Relaxed structures from a DFT study of a Si dangling bond (backed by three Si) near the interface of SiO2 on Si(001)

They can include metastable forms and reference structures, such as a clean host or a free molecule. Learned potentials proposed many of the starting structures, and made any amorphous part.

A reaction's end (H7O86Si166, net moment 1 μB), relaxed in r2SCAN:
259
Lattice="12.1738 0 0 0 12.1738 0 -0.3008 0.1299 29.8115" pbc="T T T"
O 0.975 8.329 0.002
O 5.981 6.073 0.104
Si 9.367 11.255 0.111
O 3.815 1.391 0.213
Si 2.47 8.952 0.405
Si 2.265 0.926 0.541
O 10.425 10.093 0.477
Si 4.492 5.555 0.639
Si 11.735 7.68 0.633
Si 7.123 10.57 0.629
Si 5.294 1.924 0.698
Si 11.917 3.913 0.735
Si 7.468 6.621 0.674
Si 9.568 3.287 0.893
O 9.887 0.308 1.014
Si 2.329 10.985 1.682
Si 3.526 7.343 1.825
Si 6.121 0.083 1.925
Si 7.211 8.593 1.933
Si 10.915 9.435 1.923
Si 1.123 2.437 1.952
Si 8.422 4.969 2.036
Si 12.109 5.872 1.986
Si 4.829 3.739 2.071
Si 9.67 1.399 2.22
Si 4.18 11.564 3.148
Si 5.332 8.013 3.243
Si 0.521 10.42 3.165
Si 2.926 3.144 3.318
Si 1.772 6.644 3.262
Si 9.047 9.097 3.332
Si 7.811 0.693 3.435
Si 6.65 4.287 3.411
Si 10.254 5.558 3.389
Si 11.588 1.786 3.452
Si 1.131 8.553 4.545
Si 3.552 1.223 4.565
Si 5.999 6.182 4.644
Si 4.758 9.808 4.631
Si 10.882 3.682 4.697
Si 2.37 4.921 4.725
Si 8.448 10.965 4.671
Si -0.043 12.112 4.725
Si 7.21 2.485 4.79
Si 9.658 7.347 4.762
Si 1.785 0.612 6.021
Si 5.337 1.838 6.024
Si 4.207 5.532 6.042
Si 11.528 7.975 6.022
Si 2.935 9.16 5.976
Si 6.6 10.372 6.014
Si 10.266 11.56 6.05
Si 9.07 3.076 6.082
Si 0.526 4.309 6.05
Si 7.806 6.74 6.062
Si 9.674 1.232 7.401
Si 1.147 2.458 7.372
Si 4.78 3.68 7.385
Si 8.433 4.907 7.417
Si -0.069 6.139 7.395
Si 3.571 7.357 7.382
Si 7.209 8.563 7.412
Si 10.883 9.759 7.422
Si 2.362 10.969 7.385
Si 5.99 12.198 7.383
Si 7.826 0.641 8.738
Si 11.498 1.86 8.748
Si 2.96 3.082 8.744
Si 6.604 4.276 8.762
Si 10.274 5.525 8.753
Si 1.757 6.73 8.752
Si 5.392 7.942 8.771
Si 9.046 9.148 8.776
Si 0.534 10.397 8.762
Si 4.176 11.576 8.752
Si -0.072 0.056 10.122
Si 3.564 1.249 10.097
Si 7.235 2.462 10.118
Si 10.9 3.696 10.111
Si 2.375 4.902 10.117
Si 5.989 6.097 10.137
Si 9.639 7.308 10.14
Si 1.126 8.552 10.098
Si 4.787 9.769 10.122
Si 8.437 11 10.106
Si 2.95 9.14 11.449
Si 1.749 0.664 11.488
Si 5.394 1.848 11.452
Si 9.064 3.106 11.472
Si 0.569 4.28 11.478
Si 4.172 5.498 11.526
Si 7.817 6.682 11.514
Si 11.481 7.929 11.464
Si 6.612 10.398 11.468
Si 10.261 11.629 11.462
Si 9.681 1.3 12.828
Si -0.032 6.104 12.818
Si 7.189 8.551 12.796
Si 10.833 9.769 12.775
Si 2.334 10.964 12.776
Si 5.997 12.226 12.835
Si 1.188 2.486 12.898
Si 4.809 3.641 12.856
Si 8.447 4.867 12.925
Si 3.533 7.35 12.862
Si 8.992 9.199 14.129
Si 0.501 10.327 14.098
Si 4.142 11.554 14.141
Si 7.83 0.75 14.168
Si 11.498 1.905 14.219
Si 10.357 5.514 14.195
Si 5.374 7.981 14.176
Si 3.052 3.014 14.294
Si 6.58 4.228 14.288
Si 1.738 6.699 14.26
Si 9.722 7.404 15.447
Si 8.37 11.068 15.446
Si -0.098 12.156 15.427
Si 5.978 6.166 15.501
Si 3.592 1.104 15.638
Si 10.926 3.714 15.646
Si 2.507 4.893 15.611
Si 1.052 8.549 15.57
Si 4.776 9.785 15.562
Si 7.153 2.394 15.757
Si 7.945 6.593 16.663
Si 10.281 11.443 16.732
Si 1.776 0.107 16.817
Si 2.831 9.357 16.832
Si 6.444 10.929 16.79
Si 8.892 3.555 16.899
Si 0.685 4.326 16.937
Si 11.252 8.466 16.9
Si 5.541 1.051 17.009
Si 4.307 5.575 17.029
O 8.294 5.066 17.145
O 10.734 9.962 17.27
O 2.324 10.826 17.336
O 0.404 5.787 17.605
H 4.797 4.351 17.733
H 10.036 0.158 17.899
O 7.847 7.625 17.924
O 1.262 0.771 18.213
O 1.042 3.359 18.207
O 3.066 8.427 18.177
O 6.891 10.163 18.188
O 9.236 3.104 18.438
O 11.35 7.848 18.411
Si 4.142 7.304 18.667
Si 11.716 6.347 18.85
Si 7.029 8.678 18.828
O 10.376 5.47 18.993
O 5.535 8.081 18.976
Si 1.587 2.099 19.058
Si 4.612 1.353 19.21
O 3.199 2.194 19.247
Si 9.674 4.152 19.605
O 4.336 12.026 19.809
O 3.713 6.721 20.145
O 5.624 2.145 20.2
O 0.427 6.324 20.182
O 7.833 8.813 20.22
O 8.403 4.644 20.445
O 0.793 1.984 20.465
O 10.767 3.422 20.507
H 2.14 11.01 20.585
O 6.067 5.723 20.802
O 10.594 0.876 21.142
O 8.005 1.48 21.077
H 2.413 7.957 21.106
O 8.717 11.151 21.12
Si 3.468 11.395 21.053
Si 11.54 2.201 21.194
Si 4.704 6.36 21.401
Si 6.556 2.036 21.517
Si 7.269 4.931 21.534
Si 8.126 9.704 21.539
Si 9.111 0.445 21.647
Si 0.544 6.932 21.671
O 4.215 10.104 21.682
O 1.726 8.026 21.777
O 6.731 3.523 22.132
O 11.325 7.642 22.06
O 3.35 0.357 22.205
O 5.069 7.706 22.206
O 4.001 5.248 22.334
O 6.729 9.829 22.331
O 9.207 9.042 22.519
O 5.868 1.075 22.637
O 0.782 5.662 22.645
Si 5.24 9.265 22.595
O 11.779 2.652 22.73
O 7.776 5.849 22.77
Si 4.341 1.138 23.209
O 3.904 2.687 23.171
O 9.97 4.58 23.201
Si 10.398 8.238 23.227
O 9.023 0.528 23.264
Si 3.877 4.232 23.59
Si 10.996 3.514 23.855
Si 8.955 5.656 23.863
O 9.739 7.043 24.111
Si 1.075 5.3 24.184
O 11.296 9.15 24.227
O 4.982 9.434 24.194
O 2.455 4.494 24.301
O 11.295 0.239 24.46
Si 9.842 0.933 24.588
O 4.249 0.453 24.682
O 10.084 2.522 24.744
O -0.096 4.322 24.745
O 5.045 4.511 24.684
O 1.139 6.665 25.03
O 1.698 11.997 24.958
O 4.807 7.053 25.129
O 8.388 5.111 25.266
Si 5.436 8.507 25.45
O 7.063 8.493 25.6
Si 0.221 12.161 25.603
Si 11.182 9.38 25.836
Si 3.088 12.277 25.757
O 9.059 0.444 25.891
Si 4.947 5.622 25.859
O 9.588 9.43 26.093
O -0.242 10.754 26.3
Si 1.119 7.376 26.479
O 2.263 8.521 26.5
O 0.315 1.321 26.561
O 11.865 8.137 26.639
Si 8.073 9.265 26.616
O 2.911 1.395 26.729
Si 7.75 5.075 26.743
O 3.311 11.005 26.724
O 3.675 5.259 26.768
O 6.282 5.747 26.75
O 7.453 10.751 26.814
O 4.821 8.974 26.878
O 7.457 3.553 27.185
Si 8.275 12.095 27.18
Si 3.325 9.479 27.252
H 10.653 3.559 27.385
Si 1.558 1.93 27.454
O 1.753 3.551 27.613
O 1.382 6.209 27.593
O 7.265 1.034 27.754
Si 2.477 5.009 27.812
O 8.732 5.877 27.758
O 8.172 8.473 28.02
Si 7.281 2.514 28.402
O 9.324 11.733 28.357
Si 8.741 7.154 28.79
O 3.022 9.385 28.842
O 1.271 1.214 28.882
H -0.148 4.287 29.139
O 5.887 2.613 29.237
H 6.034 10.484 29.198
O 3.161 5.157 29.276
O 10.272 7.424 29.321
O 8.553 2.79 29.353

A reaction's end (H7O86Si166, net moment 1 μB), relaxed in r2SCAN:
259
Lattice="12.1738 0 0 0 12.1738 0 -0.3008 0.1299 29.8115" pbc="T T T"
O 0.977 8.331 0.002
O 5.983 6.074 0.106
Si 9.371 11.247 0.109
O 3.824 1.383 0.209
Si 2.472 8.951 0.41
Si 2.277 0.914 0.546
O 10.431 10.088 0.479
Si 4.495 5.555 0.643
Si 11.739 7.677 0.63
Si 7.127 10.567 0.63
Si 5.3 1.921 0.697
Si 7.47 6.622 0.675
Si 11.927 3.891 0.77
Si 9.571 3.286 0.892
O 9.892 0.306 1.006
Si 2.337 10.979 1.691
Si 3.532 7.343 1.829
Si 6.128 0.081 1.925
Si 7.215 8.592 1.937
Si 10.919 9.431 1.925
Si 1.149 2.43 1.961
Si 8.43 4.971 2.032
Si 12.128 5.861 1.974
Si 4.837 3.736 2.071
Si 9.68 1.393 2.214
Si 5.338 8.012 3.246
Si 0.525 10.417 3.168
Si 4.189 11.56 3.152
Si 2.942 3.143 3.327
Si 1.778 6.643 3.262
Si 9.052 9.096 3.333
Si 7.82 0.691 3.433
Si 11.597 1.787 3.446
Si 6.66 4.285 3.409
Si 10.267 5.556 3.379
Si 1.135 8.55 4.547
Si 3.561 1.218 4.57
Si 6.005 6.179 4.644
Si 4.764 9.805 4.636
Si 10.89 3.682 4.69
Si 2.376 4.92 4.728
Si 8.453 10.964 4.672
Si -0.038 12.111 4.725
Si 7.219 2.484 4.789
Si 9.663 7.344 4.759
Si 1.789 0.61 6.021
Si 5.347 1.836 6.025
Si 0.531 4.307 6.05
Si 4.213 5.531 6.043
Si 11.531 7.972 6.022
Si 2.939 9.158 5.977
Si 6.607 10.371 6.016
Si 9.079 3.076 6.079
Si 7.812 6.737 6.062
Si 10.271 11.559 6.051
Si 9.679 1.231 7.401
Si 1.151 2.456 7.372
Si 4.786 3.678 7.386
Si 8.439 4.904 7.416
Si -0.065 6.136 7.395
Si 3.576 7.356 7.383
Si 7.214 8.56 7.413
Si 10.887 9.757 7.422
Si 2.365 10.967 7.386
Si 5.996 12.196 7.385
Si 7.832 0.64 8.739
Si 11.503 1.859 8.748
Si 2.965 3.08 8.744
Si 6.609 4.274 8.762
Si 10.278 5.523 8.753
Si 1.761 6.728 8.752
Si 5.397 7.941 8.772
Si 9.05 9.146 8.777
Si 0.538 10.395 8.763
Si 4.18 11.575 8.752
Si -0.069 0.054 10.123
Si 3.568 1.247 10.097
Si 7.239 2.46 10.119
Si 10.903 3.694 10.112
Si 2.378 4.9 10.117
Si 5.993 6.095 10.137
Si 9.643 7.305 10.141
Si 1.129 8.549 10.099
Si 4.791 9.767 10.123
Si 8.441 10.998 10.106
Si 2.954 9.139 11.45
Si 1.752 0.662 11.488
Si 5.397 1.847 11.452
Si 9.068 3.104 11.473
Si 0.573 4.278 11.478
Si 4.175 5.497 11.526
Si 7.82 6.68 11.515
Si 11.484 7.927 11.464
Si 6.616 10.397 11.469
Si 10.264 11.627 11.463
Si 9.684 1.298 12.829
Si -0.029 6.102 12.819
Si 7.192 8.549 12.796
Si 10.836 9.767 12.775
Si 2.337 10.962 12.777
Si 6 12.224 12.835
Si 1.191 2.485 12.899
Si 4.811 3.639 12.857
Si 8.45 4.865 12.927
Si 3.536 7.348 12.862
Si 8.994 9.198 14.129
Si 0.504 10.325 14.098
Si 4.145 11.553 14.142
Si 7.832 0.748 14.169
Si 11.5 1.904 14.219
Si 10.36 5.512 14.196
Si 5.377 7.979 14.176
Si 3.055 3.013 14.295
Si 6.582 4.226 14.289
Si 1.74 6.697 14.26
Si 9.724 7.403 15.448
Si 8.372 11.067 15.447
Si -0.096 12.154 15.426
Si 5.979 6.165 15.502
Si 3.595 1.102 15.639
Si 10.928 3.712 15.647
Si 2.509 4.891 15.612
Si 1.054 8.547 15.57
Si 4.778 9.783 15.563
Si 7.154 2.392 15.759
Si 7.946 6.591 16.665
Si 10.284 11.442 16.732
Si 1.777 0.106 16.817
Si 2.833 9.356 16.832
Si 6.446 10.927 16.792
Si 8.893 3.553 16.898
Si 0.686 4.324 16.939
Si 11.253 8.465 16.9
Si 5.543 1.049 17.013
Si 4.308 5.574 17.03
O 8.296 5.064 17.144
O 10.737 9.962 17.27
O 2.326 10.825 17.337
O 0.404 5.784 17.606
H 4.799 4.35 17.735
H 10.039 0.157 17.899
O 7.848 7.622 17.927
O 1.261 0.769 18.212
O 1.044 3.357 18.208
O 3.067 8.426 18.177
O 6.893 10.159 18.189
O 9.236 3.102 18.438
O 11.35 7.847 18.41
Si 4.142 7.303 18.667
Si 7.03 8.675 18.83
Si 11.715 6.346 18.85
O 10.374 5.47 18.994
O 5.535 8.078 18.977
Si 1.586 2.096 19.059
Si 4.611 1.348 19.216
O 3.198 2.189 19.25
Si 9.671 4.152 19.604
O 4.336 12.022 19.816
O 3.71 6.721 20.145
O 5.62 2.143 20.207
O 0.425 6.325 20.183
O 7.832 8.81 20.223
O 8.399 4.642 20.442
O 0.79 1.98 20.464
O 10.764 3.421 20.507
H 2.137 11.012 20.59
O 6.062 5.718 20.798
O 10.59 0.875 21.142
O 8.002 1.48 21.082
H 2.408 7.97 21.103
O 8.711 11.15 21.119
Si 3.467 11.39 21.059
Si 11.537 2.199 21.193
Si 4.7 6.357 21.399
Si 6.553 2.035 21.524
Si 7.266 4.93 21.532
Si 8.121 9.703 21.541
Si 9.107 0.443 21.648
Si 0.54 6.941 21.669
O 4.209 10.095 21.684
O 1.718 8.039 21.771
O 6.73 3.523 22.136
O 11.318 7.648 22.054
O 3.352 0.348 22.215
O 5.068 7.699 22.209
O 3.996 5.245 22.332
O 6.723 9.827 22.332
O 9.202 9.046 22.526
O 5.867 1.077 22.648
O 0.779 5.677 22.649
Si 5.237 9.259 22.597
O 11.775 2.653 22.728
O 7.771 5.854 22.764
Si 4.339 1.137 23.217
O 3.899 2.686 23.168
O 9.958 4.577 23.201
Si 10.394 8.238 23.226
O 9.021 0.523 23.265
Si 3.869 4.231 23.588
Si 10.991 3.516 23.851
Si 8.947 5.657 23.861
O 9.737 7.041 24.108
Si 1.071 5.305 24.185
O 11.295 9.146 24.227
O 4.977 9.425 24.197
O 2.446 4.49 24.295
O 11.294 0.239 24.462
Si 9.841 0.931 24.587
O 4.243 0.462 24.694
O 10.083 2.521 24.741
O -0.103 4.327 24.739
O 5.034 4.51 24.685
O 1.144 6.663 25.041
O 1.692 12.002 24.968
O 4.786 7.049 25.148
O 8.371 5.119 25.263
Si 5.425 8.502 25.457
O 7.053 8.483 25.61
Si 0.214 12.16 25.612
Si 3.079 0.115 25.769
Si 11.176 9.377 25.836
O 9.061 0.447 25.893
Si 4.927 5.612 25.869
O 9.58 9.424 26.087
O -0.251 10.751 26.303
Si 1.114 7.377 26.489
O 2.254 8.527 26.514
O 0.3 1.316 26.576
O 11.857 8.134 26.642
Si 8.066 9.264 26.616
O 2.895 1.412 26.734
Si 7.739 5.078 26.743
O 3.302 11.017 26.737
O 3.653 5.234 26.771
O 6.263 5.734 26.76
O 7.449 10.753 26.804
O 4.813 8.984 26.881
H 10.664 3.397 27.121
O 7.463 3.553 27.185
Si 8.274 12.092 27.179
Si 3.319 9.488 27.26
Si 1.54 1.929 27.473
H 10.761 3.976 27.577
O 1.372 6.211 27.606
O 1.716 3.55 27.657
O 7.27 1.034 27.757
Si 2.46 5.004 27.828
O 8.718 5.891 27.752
O 8.17 8.486 28.027
Si 7.286 2.515 28.402
O 9.323 11.72 28.354
Si 8.738 7.162 28.791
O 1.272 1.188 28.892
O 3.025 9.391 28.851
O 5.892 2.613 29.237
H 6.039 10.48 29.199
O 3.161 5.162 29.283
O 10.271 7.425 29.32
O 8.558 2.791 29.355

A reaction's end (H7O86Si166, net moment 1 μB), relaxed in r2SCAN:
259
Lattice="12.1738 0 0 0 12.1738 0 -0.3008 0.1299 29.8115" pbc="T T T"
O 0.99 8.297 0.006
O 5.98 6.092 0.106
Si 9.38 11.236 0.135
Si 11.744 3.499 0.23
O 3.779 1.392 0.278
Si 2.473 8.954 0.415
O 10.425 10.046 0.47
Si 2.23 0.921 0.567
Si 4.494 5.572 0.648
Si 11.774 7.601 0.631
Si 7.13 10.57 0.643
Si 5.267 1.932 0.687
Si 7.471 6.626 0.682
Si 9.458 3.26 0.873
O 9.928 0.261 1.063
Si 2.318 10.983 1.706
Si 3.534 7.36 1.846
Si 6.12 0.096 1.916
Si 1.064 2.548 1.87
Si 7.216 8.595 1.944
Si 10.922 9.387 1.914
Si 8.415 4.973 2.046
Si 4.84 3.755 2.067
Si 0.021 5.864 2.079
Si 9.664 1.395 2.222
Si 4.18 11.576 3.148
Si 0.514 10.409 3.169
Si 2.9 3.189 3.272
Si 1.797 6.709 3.325
Si 5.341 8.026 3.256
Si 9.058 9.084 3.335
Si 7.808 0.693 3.436
Si 11.589 1.833 3.421
Si 6.649 4.299 3.428
Si 10.279 5.534 3.379
Si 3.529 1.254 4.536
Si 1.146 8.597 4.597
Si 4.766 9.826 4.639
Si 10.883 3.683 4.712
Si 2.379 4.94 4.734
Si 6 6.193 4.66
Si 8.456 10.966 4.669
Si -0.045 12.142 4.691
Si 7.211 2.489 4.794
Si 9.673 7.334 4.757
Si 1.78 0.626 6.006
Si 5.323 1.855 6.011
Si 11.53 7.981 6.033
Si 2.955 9.192 6.006
Si 6.609 10.382 6.018
Si 10.274 11.58 6.037
Si 9.067 3.081 6.091
Si 0.531 4.323 6.055
Si 4.213 5.541 6.058
Si 7.817 6.745 6.066
Si 5.987 0.04 7.375
Si 9.675 1.239 7.406
Si 1.149 2.467 7.371
Si 4.786 3.687 7.394
Si 8.436 4.914 7.425
Si -0.063 6.148 7.405
Si 3.577 7.37 7.393
Si 7.217 8.572 7.416
Si 10.886 9.777 7.418
Si 2.368 11 7.396
Si 7.824 0.652 8.738
Si 2.962 3.088 8.748
Si 11.502 1.869 8.751
Si 6.608 4.282 8.771
Si 10.278 5.533 8.76
Si 1.762 6.74 8.761
Si 5.401 7.95 8.779
Si 9.052 9.163 8.779
Si 0.538 10.409 8.763
Si 4.183 11.596 8.761
Si -0.07 0.065 10.127
Si 3.571 1.262 10.108
Si 7.241 2.469 10.126
Si 10.904 3.703 10.117
Si 2.379 4.909 10.122
Si 5.994 6.104 10.145
Si 9.645 7.319 10.143
Si 1.129 8.564 10.102
Si 4.792 9.78 10.125
Si 8.436 11.011 10.109
Si 1.753 0.67 11.494
Si 5.4 1.858 11.462
Si 9.07 3.112 11.479
Si 0.574 4.287 11.484
Si 4.176 5.505 11.532
Si 7.823 6.69 11.519
Si 11.486 7.938 11.468
Si 2.955 9.149 11.454
Si 6.615 10.407 11.475
Si 10.262 11.637 11.465
Si 6.001 0.059 12.844
Si 9.685 1.306 12.835
Si -0.028 6.112 12.823
Si 7.193 8.558 12.802
Si 10.836 9.777 12.78
Si 2.338 10.97 12.783
Si 1.192 2.492 12.905
Si 4.815 3.649 12.866
Si 8.453 4.875 12.932
Si 3.537 7.357 12.867
Si 8.996 9.205 14.135
Si 0.505 10.331 14.103
Si 4.146 11.559 14.149
Si 7.835 0.755 14.178
Si 11.502 1.909 14.226
Si 10.364 5.519 14.203
Si 5.379 7.986 14.182
Si 3.057 3.018 14.301
Si 6.587 4.234 14.297
Si 1.742 6.704 14.266
Si -0.094 12.159 15.433
Si 5.984 6.172 15.51
Si 9.726 7.409 15.454
Si 8.375 11.072 15.454
Si 3.595 1.108 15.646
Si 2.511 4.896 15.618
Si 1.056 8.553 15.577
Si 4.78 9.789 15.569
Si 10.931 3.716 15.653
Si 7.159 2.399 15.767
Si 7.951 6.597 16.674
Si 10.287 11.444 16.74
Si 1.778 0.11 16.826
Si 2.836 9.36 16.841
Si 6.448 10.931 16.798
Si 8.9 3.56 16.909
Si 0.691 4.324 16.946
Si 11.257 8.468 16.909
Si 5.545 1.052 17.015
Si 4.311 5.578 17.036
O 8.303 5.071 17.156
O 10.74 9.964 17.279
O 2.328 10.829 17.345
O 0.405 5.786 17.608
H 4.801 4.351 17.736
H 10.043 0.16 17.907
O 7.853 7.629 17.935
O 1.258 0.772 18.221
O 1.05 3.361 18.219
O 3.071 8.429 18.185
O 6.895 10.165 18.196
O 9.248 3.107 18.448
O 11.355 7.848 18.418
Si 4.147 7.305 18.675
Si 7.033 8.681 18.838
Si 11.724 6.347 18.858
O 10.386 5.47 19.014
O 5.54 8.082 18.985
Si 1.588 2.097 19.07
Si 4.614 1.342 19.217
O 3.2 2.182 19.258
Si 9.682 4.151 19.62
O 4.345 12.012 19.813
O 5.628 2.137 20.204
O 0.448 6.325 20.182
O 3.719 6.718 20.153
O 7.834 8.817 20.231
O 0.794 1.982 20.477
O 10.769 3.418 20.527
O 8.407 4.64 20.455
H 2.155 10.98 20.586
O 6.072 5.715 20.811
O 8.009 1.47 21.08
H 2.414 7.964 21.124
Si 3.479 11.379 21.058
O 10.597 0.869 21.156
Si 11.543 2.195 21.212
O 8.722 11.144 21.151
Si 4.707 6.351 21.408
Si 6.56 2.025 21.521
Si 7.272 4.921 21.544
Si 8.132 9.695 21.558
Si 9.114 0.443 21.666
Si 0.553 6.92 21.677
O 4.229 10.097 21.702
O 1.73 8.018 21.799
O 6.733 3.511 22.138
O 11.325 7.619 22.058
O 3.349 0.348 22.2
O 5.071 7.692 22.221
O 4.003 5.236 22.338
O 6.738 9.811 22.358
O 9.214 9.023 22.53
O 5.87 1.06 22.636
O 0.786 5.646 22.647
Si 5.248 9.25 22.616
O 11.778 2.636 22.751
O 7.777 5.835 22.784
Si 4.343 1.124 23.206
O 3.911 2.674 23.17
O 9.962 4.551 23.224
Si 10.406 8.215 23.231
O 9.021 0.547 23.281
Si 3.881 4.218 23.592
Si 10.999 3.497 23.881
Si 8.954 5.638 23.878
O 9.748 7.021 24.118
Si 1.082 5.288 24.186
O 11.315 9.122 24.226
O 4.987 9.407 24.215
O 2.458 4.473 24.301
O 11.282 0.214 24.48
Si 9.838 0.923 24.615
O 4.25 0.432 24.674
O 5.048 4.497 24.686
O 10.102 2.508 24.788
O -0.092 4.319 24.758
O 1.16 6.656 25.027
O 1.694 11.983 24.955
O 4.792 7.03 25.171
O 8.383 5.103 25.284
Si 5.437 8.482 25.474
O 7.065 8.452 25.618
Si 0.221 12.139 25.613
Si 11.195 9.354 25.834
Si 3.086 12.265 25.75
O 9.041 0.425 25.907
Si 4.939 5.588 25.88
O 9.599 9.405 26.079
O -0.23 10.726 26.306
Si 1.13 7.354 26.482
O 2.271 8.501 26.522
O 0.317 1.296 26.574
O 11.873 8.11 26.641
Si 8.092 9.221 26.619
O 2.913 1.394 26.709
O 3.308 10.995 26.721
Si 7.74 5.031 26.757
O 3.671 5.192 26.781
O 6.273 5.708 26.775
O 7.468 10.7 26.835
O 4.826 8.969 26.898
O 7.445 3.499 27.164
Si 8.254 12.067 27.192
Si 3.328 9.474 27.263
Si 1.565 1.889 27.472
O 1.383 6.174 27.585
O 7.191 0.979 27.725
O 1.745 3.509 27.688
Si 2.473 4.976 27.834
O 8.725 5.803 27.794
O 8.221 8.416 28.013
Si 7.174 2.461 28.367
O 9.303 11.751 28.384
Si 8.763 7.1 28.803
O 1.324 1.095 28.866
O 3.025 9.394 28.854
H 11.388 2.492 29.063
O 5.749 2.584 29.142
H 11.839 4.797 29.222
H 6.056 10.473 29.205
O 3.158 5.172 29.292
O 10.3 7.346 29.334
O 8.368 2.701 29.411
